Relaxed structures from a DFT study of an O vacancy near the interface of SiO2 on the polar faces of GaN

They can include metastable forms and reference structures, such as a clean host or a free molecule. Learned potentials proposed many of the starting structures, and made any amorphous part.

A reaction's end (Ga79H8N75O72Si33), relaxed in r2SCAN:
267
Lattice="11.4786 0 0 -0.4415 11.4701 0 0.483 -0.349 25.1699" pbc="T T T"
N 2.313 8.876 0.442
N 8.472 7.23 0.522
N 4.61 11.146 0.61
N 9.397 4.209 0.711
N 3.236 5.762 0.729
N 0.129 6.506 0.733
N 5.426 8.044 0.696
N 6.264 4.91 0.751
N 10.726 9.594 0.835
N 7.739 10.385 0.85
N 1.905 0.49 0.857
N 10.332 1.214 0.914
N 7.216 1.954 0.901
N 1.026 3.497 0.861
N 4.13 2.752 0.975
Ga 4.087 9.379 1.224
Ga 8.031 5.459 1.279
Ga 1.893 7.092 1.274
Ga 10.269 7.766 1.267
Ga 7.215 8.58 1.336
Ga 1.045 10.119 1.331
Ga 6.776 0.143 1.395
Ga 3.736 0.913 1.36
Ga 8.996 2.458 1.448
Ga 2.78 4.024 1.447
Ga 11.137 4.766 1.379
Ga 5.015 6.233 1.378
Ga 0.58 1.732 1.512
Ga 5.902 3.215 1.532
Ga 9.471 10.917 1.506
N 4.114 9.349 3.225
N 3.701 0.92 3.341
N 11.168 4.755 3.337
N 8.085 5.526 3.268
N 5.013 6.288 3.318
N 1.919 7.081 3.255
N 10.272 7.811 3.256
N 7.216 8.569 3.289
N 1.042 10.103 3.292
N 6.78 0.152 3.355
N 0.606 1.709 3.432
N 8.979 2.466 3.399
N 5.899 3.221 3.445
N 2.79 4.009 3.38
N 9.442 10.879 3.428
Ga 3.241 5.808 3.949
Ga 0.142 6.559 3.913
Ga 5.44 8.083 3.929
Ga 2.372 8.85 3.938
Ga 1.934 0.409 3.98
Ga 10.313 1.2 4.043
Ga 7.222 1.931 4.025
Ga 4.113 2.711 4.003
Ga 1.023 3.504 4.012
Ga 9.397 4.267 3.981
Ga 6.342 5.029 3.988
Ga 8.531 7.292 3.951
Ga 10.763 9.575 3.964
Ga 7.664 10.346 3.987
Ga 4.571 11.11 3.965
N 1.924 0.414 5.937
N 4.12 2.725 5.949
N 1.029 3.494 5.947
N 9.4 4.266 5.934
N 6.34 5.034 5.935
N 3.264 5.805 5.893
N 0.156 6.564 5.885
N 8.538 7.307 5.916
N 5.463 8.085 5.9
N 2.38 8.863 5.899
N 10.774 9.596 5.918
N 7.677 10.354 5.941
N 4.584 11.12 5.927
N 10.322 1.194 5.988
N 7.22 1.945 5.963
Ga 3.691 0.925 6.548
Ga 2.797 4.032 6.538
Ga 11.175 4.775 6.53
Ga 1.938 7.074 6.51
Ga 6.796 0.155 6.58
Ga 0.622 1.702 6.593
Ga 8.985 2.472 6.58
Ga 5.902 3.246 6.56
Ga 8.089 5.539 6.608
Ga 5.022 6.308 6.573
Ga 10.3 7.833 6.557
Ga 7.224 8.581 6.588
Ga 4.146 9.341 6.575
Ga 1.043 10.108 6.59
Ga 9.449 10.859 6.585
N 1.967 7.081 8.44
N 6.815 0.161 8.529
N 3.696 0.936 8.493
N 8.984 2.459 8.521
N 5.901 3.256 8.507
N 2.788 4.056 8.471
N 11.171 4.772 8.471
N 5.039 6.307 8.535
N 10.296 7.852 8.512
N 4.166 9.341 8.546
N 9.475 10.861 8.538
N 0.648 1.706 8.566
N 8.079 5.534 8.575
N 7.242 8.59 8.553
N 1.046 10.114 8.569
Ga 4.103 2.761 9.05
Ga 0.191 6.577 9.011
Ga 10.321 1.186 9.137
Ga 7.207 1.963 9.15
Ga 1.04 3.543 9.118
Ga 4.596 11.158 9.114
Ga 1.975 0.411 9.202
Ga 9.417 4.241 9.151
Ga 6.306 5.015 9.245
Ga 3.265 5.816 9.168
Ga 8.553 7.316 9.216
Ga 5.504 8.06 9.216
Ga 2.379 8.828 9.154
Ga 7.722 10.372 9.221
Ga 10.765 9.599 9.273
N 4.044 2.797 10.933
N 0.257 6.587 10.879
N 10.365 1.209 11.067
N 7.172 1.963 11.095
N 1.002 3.57 11.108
N 9.408 4.216 11.093
N 3.283 5.822 11.09
N 2.429 8.837 11.111
N 7.786 10.399 11.149
N 4.581 11.185 11.072
N 8.555 7.295 11.196
N 5.527 8.078 11.238
N 2.004 0.432 11.26
N 6.255 4.986 11.262
N 10.804 9.551 11.298
Ga 0.634 1.75 11.484
Ga 4.191 9.388 11.495
Ga 11.15 4.9 11.591
Ga 6.838 0.161 11.736
Ga 3.818 1.073 11.721
Ga 8.966 2.43 11.723
Ga 5.776 3.14 11.716
Ga 10.387 7.658 11.691
Ga 2.801 4.066 11.757
Ga 8.06 5.476 11.77
Ga 1.939 7.036 11.789
Ga 7.313 8.653 11.898
Ga 1.124 10.051 11.898
Ga 4.957 6.308 11.973
Ga 9.543 10.944 12.035
O 10.672 6.019 13.08
O 4.885 1.985 13.178
H 2.745 3.929 13.28
H 1.72 6.916 13.292
O 8.726 1.872 13.444
O 6.043 11.091 13.41
H 1.295 2.111 13.543
H 0.873 1.488 13.638
O 8.2 5.276 13.556
O 7.404 8.854 13.72
O 1.336 9.723 13.671
O 4.742 6.377 13.798
Si 9.557 0.686 14.174
Si 9.636 5.492 14.231
Si 6.906 10.214 14.456
Si 4.934 2.348 14.785
O 6.022 3.571 14.831
O 10.14 4.088 14.843
O 3.073 8.037 14.966
Si 2.268 9.447 14.95
O 3.386 10.635 14.957
O 8.183 11.107 14.994
Si 3.863 6.627 15.134
O 10.594 1.474 15.197
O 3.48 2.836 15.298
O 2.765 5.408 15.312
O 9.655 6.68 15.329
O 0.955 3.341 15.62
O 5.398 1.108 15.706
O 5.874 10.041 15.705
Si 10.858 2.988 15.784
Si 2.445 3.93 15.902
O 7.341 5.753 16.025
Si 4.599 11.009 15.972
Si 6.736 4.232 16.132
O 1.411 9.529 16.303
Si 8.499 6.843 16.434
O 4.729 6.7 16.549
O 7.848 3.187 16.649
O 8.136 8.418 16.614
O 10.392 9.849 16.869
O 10.3 3.086 17.322
O 5.571 4.341 17.261
O 2.551 4.01 17.491
Si 0.388 9.571 17.522
Si 8.91 9.566 17.477
O 4.094 10.786 17.489
O 7.932 10.834 17.691
Si 5.224 5.822 17.848
O 9.082 6.407 17.876
Si 8.788 3.055 17.97
O 0.441 8.153 18.325
O 0.816 10.782 18.53
O 6.567 6.277 18.693
O 8.506 1.699 18.783
Si 2.663 4.784 18.89
O 4.012 5.691 18.906
Si 4.758 -0.204 19.018
Si 7.891 0.22 18.99
O 8.394 4.242 19.016
O 9.272 9.107 18.996
O 1.39 5.757 19.123
Si 8.117 5.845 19.051
O 6.301 0.243 19.151
O 3.875 1.132 19.273
Si 0.938 7.245 19.576
O 2.747 3.594 19.961
O 3.916 10.025 20.003
Si 1.091 -0.212 20.081
O 2.24 7.948 20.227
Si 3.029 2.05 20.316
Si 9.328 10.021 20.343
O 8.031 10.982 20.335
O 1.57 1.309 20.374
O 8.579 6.478 20.46
O 10.578 11.038 20.464
O 11.196 7.066 20.648
Si 2.789 9.302 20.93
O 1.539 10.322 21.047
Si 9.727 7.281 21.285
O 9.399 8.862 21.45
O 3.927 2.18 21.655
O 5.337 0.044 22.334
O 3.218 8.892 22.447
Si 4.828 1.49 22.793
O 9.646 6.725 22.829
O 5.729 8.979 23.41
O 6.056 2.254 23.539
O 4.925 4.481 23.518
O 11.078 4.599 23.549
O 1.101 7.674 23.539
O 9.794 2.239 23.629
O 8.374 4.416 23.642
O 2.337 5.071 23.571
O 1.136 1.205 23.737
O 6.981 6.578 23.666
O 7.803 -0.234 23.8
O 4.29 6.926 23.813
O 8.336 8.649 23.841
Si 2.291 8.712 23.785
Ga 5.613 10.723 23.779
O 9.929 10.663 23.82
Ga 0.766 5.916 23.941
O 1.682 10.226 23.871
O 3.712 1.07 23.961
Ga 6.613 4.013 23.968
Si 8.536 7.062 23.954
Ga 10.873 0.904 24.11
Si 9.806 3.779 24.056
Si 3.788 5.401 24.102
Si 5.747 7.58 24.095
Si 8.462 10.185 24.247
Si 2.331 0.303 24.269
H 7.677 1.571 25.045
H 1.516 3.097 25.007
H 11.153 9.361 24.988
H 4.686 2.424 25.129

A reaction's end (Ga79H8N75O72Si33), relaxed in r2SCAN:
267
Lattice="11.4786 0 0 -0.4415 11.4701 0 0.483 -0.349 25.1699" pbc="T T T"
N 2.313 8.876 0.442
N 8.472 7.229 0.523
N 4.61 11.146 0.611
N 9.396 4.209 0.711
N 3.236 5.762 0.729
N 0.129 6.506 0.733
N 5.426 8.044 0.696
N 6.264 4.91 0.751
N 10.725 9.593 0.835
N 7.738 10.385 0.85
N 1.905 0.49 0.857
N 10.332 1.214 0.914
N 7.216 1.954 0.902
N 1.026 3.497 0.861
N 4.13 2.752 0.975
Ga 4.087 9.379 1.224
Ga 8.03 5.459 1.28
Ga 1.893 7.092 1.275
Ga 10.268 7.766 1.267
Ga 7.215 8.579 1.337
Ga 1.045 10.119 1.331
Ga 6.776 0.143 1.395
Ga 3.736 0.913 1.361
Ga 8.996 2.458 1.448
Ga 2.78 4.024 1.447
Ga 11.137 4.766 1.379
Ga 5.015 6.233 1.378
Ga 0.58 1.732 1.512
Ga 5.901 3.215 1.533
Ga 9.471 10.917 1.506
N 4.114 9.349 3.225
N 3.701 0.92 3.341
N 11.168 4.755 3.338
N 8.085 5.526 3.268
N 5.013 6.288 3.318
N 1.919 7.081 3.256
N 10.272 7.811 3.256
N 7.215 8.569 3.289
N 1.042 10.103 3.292
N 6.779 0.152 3.355
N 0.606 1.709 3.432
N 8.979 2.466 3.399
N 5.899 3.221 3.445
N 2.789 4.009 3.38
N 9.442 10.879 3.428
Ga 3.241 5.808 3.949
Ga 0.141 6.559 3.913
Ga 5.439 8.083 3.929
Ga 2.371 8.85 3.938
Ga 1.934 0.409 3.98
Ga 10.313 1.2 4.043
Ga 7.222 1.931 4.025
Ga 4.113 2.711 4.003
Ga 1.023 3.504 4.012
Ga 9.396 4.267 3.981
Ga 6.342 5.029 3.988
Ga 8.531 7.292 3.951
Ga 10.763 9.575 3.964
Ga 7.664 10.346 3.987
Ga 4.571 11.11 3.965
N 1.924 0.414 5.937
N 4.12 2.725 5.949
N 1.029 3.494 5.947
N 9.399 4.266 5.934
N 6.34 5.035 5.935
N 3.264 5.805 5.893
N 0.156 6.564 5.885
N 8.538 7.307 5.916
N 5.463 8.085 5.9
N 2.38 8.863 5.899
N 10.774 9.596 5.918
N 7.677 10.354 5.942
N 4.584 11.119 5.927
N 10.322 1.194 5.988
N 7.22 1.945 5.963
Ga 3.691 0.925 6.548
Ga 2.797 4.032 6.538
Ga 11.175 4.775 6.53
Ga 1.938 7.074 6.51
Ga 6.796 0.155 6.58
Ga 0.622 1.702 6.593
Ga 8.984 2.472 6.58
Ga 5.902 3.246 6.56
Ga 8.089 5.539 6.608
Ga 5.022 6.308 6.573
Ga 10.3 7.833 6.558
Ga 7.224 8.581 6.588
Ga 4.146 9.341 6.575
Ga 1.043 10.108 6.59
Ga 9.449 10.859 6.585
N 1.967 7.081 8.44
N 6.815 0.161 8.529
N 3.696 0.936 8.493
N 8.984 2.459 8.52
N 5.901 3.256 8.507
N 2.788 4.056 8.471
N 11.17 4.772 8.471
N 5.039 6.307 8.535
N 10.296 7.852 8.512
N 4.166 9.341 8.546
N 9.475 10.861 8.537
N 0.648 1.706 8.565
N 8.079 5.534 8.575
N 7.242 8.59 8.553
N 1.046 10.114 8.569
Ga 4.103 2.762 9.05
Ga 0.191 6.577 9.011
Ga 10.321 1.186 9.137
Ga 7.207 1.963 9.149
Ga 1.039 3.543 9.118
Ga 4.596 11.158 9.114
Ga 1.974 0.411 9.202
Ga 9.417 4.241 9.15
Ga 6.306 5.015 9.245
Ga 3.265 5.816 9.168
Ga 8.553 7.316 9.215
Ga 5.504 8.06 9.216
Ga 2.379 8.828 9.154
Ga 7.722 10.372 9.221
Ga 10.765 9.599 9.273
N 4.043 2.797 10.933
N 0.257 6.587 10.879
N 10.364 1.209 11.067
N 7.172 1.963 11.095
N 1.002 3.57 11.108
N 9.407 4.216 11.093
N 3.283 5.822 11.09
N 2.429 8.837 11.111
N 7.786 10.399 11.148
N 4.581 11.185 11.072
N 8.554 7.295 11.195
N 5.527 8.078 11.238
N 2.004 0.432 11.26
N 6.255 4.986 11.261
N 10.804 9.552 11.297
Ga 0.634 1.75 11.484
Ga 4.191 9.388 11.495
Ga 11.15 4.901 11.591
Ga 6.838 0.161 11.735
Ga 3.818 1.073 11.721
Ga 8.965 2.43 11.723
Ga 5.775 3.14 11.716
Ga 10.386 7.659 11.69
Ga 2.801 4.066 11.757
Ga 8.06 5.476 11.769
Ga 1.939 7.036 11.789
Ga 7.313 8.653 11.898
Ga 1.124 10.05 11.898
Ga 4.957 6.308 11.973
Ga 9.543 10.944 12.035
O 10.673 6.017 13.08
O 4.885 1.985 13.178
H 2.745 3.928 13.28
H 1.721 6.915 13.292
O 8.726 1.872 13.444
O 6.043 11.09 13.41
H 1.296 2.112 13.539
H 0.863 1.496 13.637
O 8.199 5.276 13.556
O 7.404 8.854 13.72
O 1.337 9.722 13.67
O 4.742 6.378 13.797
Si 9.557 0.686 14.173
Si 9.636 5.491 14.231
Si 6.906 10.214 14.455
Si 4.934 2.347 14.785
O 6.022 3.571 14.832
O 10.138 4.088 14.844
O 3.073 8.037 14.968
Si 2.268 9.446 14.951
O 3.386 10.635 14.959
O 8.183 11.107 14.994
Si 3.864 6.626 15.134
O 10.594 1.474 15.197
O 3.48 2.835 15.299
O 2.767 5.408 15.311
O 9.655 6.68 15.329
O 0.955 3.342 15.619
O 5.399 1.107 15.706
O 5.874 10.04 15.705
Si 10.858 2.988 15.785
Si 2.444 3.93 15.902
O 7.341 5.751 16.025
Si 4.6 11.008 15.973
Si 6.736 4.23 16.133
O 1.41 9.528 16.303
Si 8.499 6.842 16.434
O 4.73 6.699 16.549
O 8.136 8.417 16.615
O 7.848 3.186 16.65
O 10.391 9.849 16.871
O 10.301 3.085 17.323
O 5.571 4.34 17.261
O 2.548 4.011 17.491
Si 0.388 9.57 17.522
Si 8.909 9.565 17.478
O 4.096 10.785 17.49
O 7.93 10.833 17.692
Si 5.224 5.822 17.849
O 9.082 6.405 17.876
Si 8.788 3.054 17.97
O 0.441 8.153 18.326
O 0.816 10.782 18.53
O 6.567 6.276 18.693
O 8.507 1.698 18.784
Si 2.663 4.784 18.89
O 4.012 5.69 18.906
Si 4.759 -0.205 19.019
Si 7.891 0.22 18.991
O 8.395 4.241 19.017
O 9.272 9.106 18.997
O 1.39 5.757 19.124
Si 8.117 5.844 19.052
O 6.302 0.244 19.153
O 3.874 1.131 19.273
Si 0.938 7.244 19.576
O 2.747 3.593 19.96
O 3.917 10.024 20.004
Si 1.091 -0.212 20.082
O 2.241 7.947 20.228
Si 3.029 2.05 20.316
Si 9.328 10.021 20.343
O 8.031 10.981 20.337
O 1.57 1.308 20.375
O 8.58 6.477 20.461
O 10.579 11.037 20.464
O 11.196 7.066 20.649
Si 2.789 9.301 20.93
O 1.54 10.322 21.046
Si 9.727 7.28 21.286
O 9.398 8.861 21.451
O 3.928 2.18 21.654
O 5.337 0.043 22.335
O 3.218 8.892 22.448
Si 4.828 1.491 22.793
O 9.646 6.725 22.83
O 5.729 8.979 23.411
O 6.056 2.254 23.54
O 4.925 4.48 23.518
O 11.078 4.599 23.549
O 1.101 7.674 23.539
O 9.793 2.239 23.629
O 8.374 4.415 23.642
O 2.336 5.071 23.571
O 1.135 1.205 23.737
O 6.981 6.578 23.666
O 7.803 -0.235 23.8
O 4.29 6.926 23.813
O 8.335 8.648 23.842
Si 2.29 8.712 23.786
Ga 5.613 10.723 23.779
O 9.928 10.663 23.82
Ga 0.766 5.916 23.941
O 1.682 10.226 23.871
O 3.711 1.071 23.961
Ga 6.613 4.013 23.968
Si 8.536 7.062 23.954
Ga 10.872 0.904 24.11
Si 9.805 3.779 24.056
Si 3.788 5.401 24.102
Si 5.747 7.58 24.096
Si 8.462 10.185 24.248
Si 2.331 0.303 24.269
H 7.677 1.571 25.045
H 1.515 3.097 25.007
H 11.153 9.361 24.988
H 4.685 2.424 25.129

A reaction's end (Ga79H8N75O72Si33), relaxed in r2SCAN:
267
Lattice="11.4786 0 0 -0.4415 11.4701 0 0.483 -0.349 25.1699" pbc="T T T"
N 2.317 8.861 0.441
N 8.475 7.215 0.523
N 4.614 11.131 0.611
N 9.4 4.194 0.709
N 3.24 5.747 0.725
N 0.133 6.492 0.73
N 5.428 8.029 0.695
N 6.268 4.894 0.751
N 10.728 9.578 0.834
N 1.908 0.475 0.856
N 10.334 1.199 0.913
N 7.219 1.938 0.903
N 1.029 3.482 0.857
N 7.741 10.371 0.852
N 4.134 2.736 0.973
Ga 4.09 9.364 1.224
Ga 8.034 5.443 1.279
Ga 1.898 7.076 1.273
Ga 10.272 7.75 1.266
Ga 7.217 8.565 1.337
Ga 1.047 10.103 1.329
Ga 6.778 0.128 1.398
Ga 3.739 0.897 1.359
Ga 8.998 2.443 1.448
Ga 2.784 4.008 1.444
Ga 11.14 4.751 1.376
Ga 5.018 6.217 1.377
Ga 0.582 1.717 1.51
Ga 5.904 3.2 1.534
Ga 9.474 10.902 1.507
N 4.116 9.333 3.225
N 3.704 0.904 3.338
N 11.17 4.737 3.333
N 8.088 5.507 3.268
N 5.016 6.27 3.318
N 1.923 7.063 3.253
N 10.275 7.793 3.256
N 7.218 8.552 3.29
N 1.044 10.085 3.289
N 6.781 0.135 3.358
N 0.608 1.692 3.428
N 8.981 2.449 3.398
N 5.901 3.203 3.446
N 2.793 3.992 3.376
N 9.444 10.861 3.429
Ga 3.243 5.788 3.948
Ga 0.145 6.539 3.91
Ga 8.533 7.273 3.948
Ga 5.44 8.065 3.928
Ga 2.374 8.832 3.936
Ga 1.937 0.392 3.975
Ga 10.316 1.183 4.041
Ga 7.225 1.915 4.027
Ga 4.115 2.693 4.005
Ga 1.026 3.487 4.007
Ga 9.4 4.249 3.981
Ga 6.344 5.011 3.989
Ga 10.767 9.557 3.964
Ga 7.666 10.329 3.988
Ga 4.571 11.094 3.966
N 1.926 0.395 5.927
N 1.032 3.475 5.938
N 9.403 4.245 5.935
N 6.343 5.014 5.936
N 3.265 5.783 5.892
N 0.159 6.54 5.881
N 8.54 7.284 5.913
N 5.462 8.064 5.899
N 2.383 8.844 5.898
N 10.777 9.576 5.92
N 7.677 10.335 5.947
N 4.582 11.102 5.929
N 10.323 1.174 5.985
N 7.223 1.928 5.966
N 4.121 2.705 5.95
Ga 2.795 4.01 6.543
Ga 11.181 4.75 6.534
Ga 1.94 7.053 6.508
Ga 10.304 7.806 6.547
Ga 6.792 0.14 6.576
Ga 3.685 0.907 6.556
Ga 0.626 1.684 6.588
Ga 8.989 2.452 6.584
Ga 5.901 3.226 6.564
Ga 8.091 5.516 6.609
Ga 5.022 6.285 6.572
Ga 7.224 8.556 6.579
Ga 4.147 9.322 6.575
Ga 1.051 10.096 6.588
Ga 9.453 10.843 6.583
N 1.968 7.061 8.437
N 6.806 0.146 8.531
N 3.684 0.916 8.499
N 0.65 1.686 8.54
N 8.992 2.437 8.526
N 5.904 3.233 8.512
N 2.784 4.031 8.472
N 11.177 4.741 8.471
N 5.04 6.283 8.534
N 10.299 7.815 8.503
N 7.24 8.562 8.548
N 4.169 9.321 8.548
N 9.477 10.839 8.547
N 8.081 5.51 8.578
N 1.056 10.105 8.565
Ga 0.198 6.54 9.009
Ga 10.354 1.181 9.138
Ga 4.099 2.74 9.053
Ga 2.378 8.809 9.149
Ga 4.582 11.144 9.116
Ga 1.952 0.416 9.249
Ga 7.214 1.948 9.153
Ga 1.039 3.496 9.155
Ga 9.427 4.222 9.153
Ga 6.306 4.992 9.249
Ga 3.262 5.788 9.166
Ga 8.555 7.29 9.213
Ga 5.5 8.034 9.212
Ga 10.789 9.556 9.219
Ga 7.703 10.347 9.175
N 4.045 2.775 10.935
N 0.259 6.562 10.877
N 10.382 1.179 11.063
N 7.184 1.949 11.107
N 0.999 3.531 11.101
N 9.418 4.192 11.1
N 3.284 5.803 11.084
N 2.424 8.816 11.106
N 7.756 10.364 11.129
N 4.578 11.166 11.081
N 8.554 7.271 11.198
N 5.526 8.057 11.238
N 1.99 0.422 11.26
N 6.258 4.964 11.267
N 10.823 9.508 11.274
Ga 4.183 9.364 11.481
Ga 11.178 4.862 11.596
Ga 6.817 0.157 11.726
Ga 3.788 1.056 11.723
Ga 8.989 2.4 11.704
Ga 5.766 3.121 11.723
Ga 10.389 7.611 11.695
Ga 9.531 10.885 11.668
Ga 2.779 4.038 11.757
Ga 8.065 5.442 11.774
Ga 1.942 7.014 11.786
Ga 0.625 1.756 11.857
Ga 7.301 8.608 11.902
Ga 1.149 10.063 11.894
Ga 4.948 6.279 11.974
O 10.674 6.008 13.081
O 4.899 1.992 13.188
H 2.799 3.959 13.282
H 1.724 6.9 13.289
H 10.384 -0.132 13.41
H 0.582 1.797 13.398
O 8.811 1.841 13.442
O 6.087 11.131 13.42
O 8.208 5.265 13.563
O 7.434 8.877 13.713
O 1.333 9.705 13.666
O 4.758 6.391 13.8
Si 9.636 5.511 14.245
Si 9.549 0.807 14.392
Si 6.917 10.224 14.455
Si 4.94 2.356 14.794
O 6.041 3.569 14.864
O 10.135 4.135 14.921
Si 2.269 9.448 14.945
O 3.077 8.042 14.962
O 3.393 10.633 14.955
O 8.203 11.105 15.009
Si 3.872 6.636 15.133
O 3.493 2.846 15.318
O 2.779 5.418 15.316
O 9.641 6.727 15.316
O 10.504 1.548 15.456
O 5.406 1.109 15.708
O 0.96 3.378 15.694
O 5.884 10.047 15.698
Si 10.868 3.09 15.908
Si 2.465 3.945 15.921
O 7.347 5.771 16.029
Si 4.603 11.011 15.972
Si 6.748 4.248 16.16
O 1.417 9.537 16.302
Si 8.501 6.864 16.442
O 4.734 6.721 16.549
O 8.139 8.44 16.641
O 7.87 3.216 16.691
O 10.401 9.861 16.878
O 5.59 4.374 17.291
O 10.313 3.239 17.443
O 2.603 4.039 17.508
Si 0.4 9.577 17.525
Si 8.923 9.585 17.498
O 4.113 10.788 17.493
O 7.963 10.871 17.705
Si 5.23 5.861 17.858
O 9.085 6.41 17.88
Si 8.785 3.117 18.036
O 0.446 8.156 18.322
O 0.832 10.784 18.536
O 6.568 6.347 18.692
O 8.525 1.735 18.815
Si 2.69 4.809 18.908
O 4.027 5.734 18.926
Si 4.779 -0.193 19.021
Si 7.913 0.251 19.008
O 9.287 9.13 19.016
O 8.336 4.286 19.077
O 1.406 5.769 19.14
Si 8.105 5.896 19.068
O 6.322 0.258 19.153
O 3.896 1.144 19.271
Si 0.945 7.258 19.58
O 2.785 3.616 19.975
O 3.938 10.035 20.006
Si 1.113 -0.19 20.082
O 2.241 7.977 20.226
Si 3.051 2.065 20.314
O 1.586 1.335 20.355
Si 9.349 10.048 20.361
O 8.052 11.008 20.351
O 8.574 6.541 20.467
O 10.6 11.064 20.471
O 11.202 7.08 20.65
Si 2.804 9.321 20.934
O 1.569 10.359 21.054
Si 9.74 7.309 21.297
O 9.431 8.893 21.473
O 3.94 2.174 21.659
O 5.349 0.034 22.334
O 3.228 8.897 22.449
Si 4.836 1.478 22.796
O 9.655 6.728 22.831
O 5.733 8.966 23.41
O 6.061 2.241 23.547
O 4.933 4.471 23.513
O 11.08 4.589 23.546
O 1.114 7.657 23.529
O 9.798 2.226 23.625
O 8.379 4.407 23.64
O 2.341 5.053 23.568
O 1.138 1.19 23.735
O 6.985 6.564 23.665
O 7.807 -0.247 23.802
O 4.292 6.914 23.809
O 8.334 8.635 23.845
Si 2.297 8.699 23.784
Ga 5.617 10.709 23.781
O 9.931 10.65 23.824
Ga 0.773 5.901 23.938
O 1.677 10.209 23.874
O 3.716 1.05 23.958
Ga 6.618 4.003 23.968
Si 8.539 7.049 23.956
Ga 10.875 0.891 24.11
Si 9.809 3.766 24.054
Si 3.792 5.387 24.099
Si 5.75 7.566 24.095
Si 2.333 0.287 24.267
Si 8.464 10.172 24.251
H 7.677 1.555 25.046
H 1.519 3.081 25.003
H 11.154 9.347 24.987
H 4.694 2.408 25.127
